Relaxed crystal structures

Mn3FeGa2 (Cm), relaxed in r2SCAN:
{"group": "Cm", "cell": {"a": 8.385, "b": 3.796, "c": 5.371, "beta": 105.9}, "sites": [["Mn", "2a", 0, 0, 0], ["Mn", "2a", 0.0132, 0, 0.4997], ["Mn", "2a", 0.3349, 0, 0.1537], ["Fe", "2a", 0.6681, 0, 0.8212], ["Ga", "2a", 0.3438, 0, 0.6635], ["Ga", "2a", 0.6745, 0, 0.3157]]}

Mn3FeGe2 (Cm), relaxed in r2SCAN:
{"group": "Cm", "cell": {"a": 7.516, "b": 4.116, "c": 5.353, "beta": 96.57}, "sites": [["Mn", "2a", 0, 0, 0], ["Mn", "2a", 0.0184, 0, 0.5092], ["Mn", "2a", 0.3397, 0, 0.2211], ["Fe", "2a", 0.6737, 0, 0.7656], ["Ge", "2a", 0.345, 0, 0.7379], ["Ge", "2a", 0.6702, 0, 0.2619]]}
